Relaxed point defects in Ti4MoC5 (R-3m)

Each is one defect in a periodic cell, named by the atoms that it adds and removes. Nearby atoms may have rearranged, and its site needn't be the most stable one. Unless it was free, the lattice is the bulk crystal's, which may come from another functional.

One interstitial H atom (C35HMo7Ti28), relaxed in r2SCAN with the lattice free:
71
Lattice="-7.6481 -2.6567 0.0035 6.1129 -5.2971 -0.0051 -6.1293 -7.0698 12.566" pbc="T T T"
Mo -3.062 -5.305 0
C -3.06 -7.072 1.256
C -0.003 -7.069 1.255
C -4.589 -4.423 1.257
C -1.531 -4.42 1.255
C 1.529 -4.418 1.256
C -3.057 -1.77 1.259
C 0 -1.768 1.25
Ti -3.066 -8.838 2.514
Ti -4.589 -6.19 2.524
Ti -1.531 -6.188 2.524
Ti 1.526 -6.184 2.524
Ti -6.111 -3.536 2.512
Ti -3.058 -3.538 2.525
Ti -0.001 -3.544 2.511
C -1.53 -7.955 3.75
C -6.117 -5.309 3.749
C -4.59 -7.957 3.761
C 1.526 -7.953 3.754
C -3.06 -5.304 3.758
C -0.002 -5.304 3.756
C -1.527 -2.654 3.751
Ti -1.501 -9.741 4.946
Ti -4.604 -9.736 5.018
Ti -6.118 -7.08 5.03
Ti -3.059 -7.056 5.018
Ti -0.003 -7.068 5.025
Ti -4.589 -4.421 5.029
Ti -1.528 -4.421 5.027
C -6.12 -8.838 6.277
C -3.106 -8.815 6.259
C -0.006 -8.831 6.269
C -7.654 -6.194 6.275
C -4.592 -6.19 6.277
C -1.532 -6.181 6.278
C -3.068 -3.541 6.28
H -2.177 -9.35 6.634
Ti -6.133 -10.608 7.524
Ti -7.649 -7.947 7.524
Ti -4.607 -7.949 7.537
Ti -6.13 -5.299 7.523
Ti -3.077 -5.304 7.526
Ti -3.111 -10.666 7.568
Ti -1.504 -7.883 7.566
C -6.137 -12.374 8.795
C -7.655 -9.712 8.799
C -4.603 -9.726 8.797
C -1.543 -9.716 8.797
C -9.191 -7.075 8.803
C -6.127 -7.069 8.796
C -3.066 -7.064 8.798
Ti -7.659 -11.493 10.034
Ti -4.612 -11.492 10.037
Ti -1.541 -11.483 10.032
Ti -9.187 -8.832 10.044
Ti -6.126 -8.836 10.03
Ti -3.068 -8.836 10.031
Ti -4.599 -6.187 10.028
C -7.662 -13.256 11.295
C -4.604 -13.255 11.295
C -9.189 -10.608 11.301
C -6.132 -10.604 11.295
C -3.073 -10.602 11.296
C -7.656 -7.954 11.297
C -4.597 -7.952 11.297
Mo -6.131 -12.378 12.558
Mo -3.076 -12.365 12.559
Mo -10.714 -9.72 12.563
Mo -7.658 -9.719 12.555
Mo -4.6 -9.722 12.557
Mo -6.129 -7.071 12.554
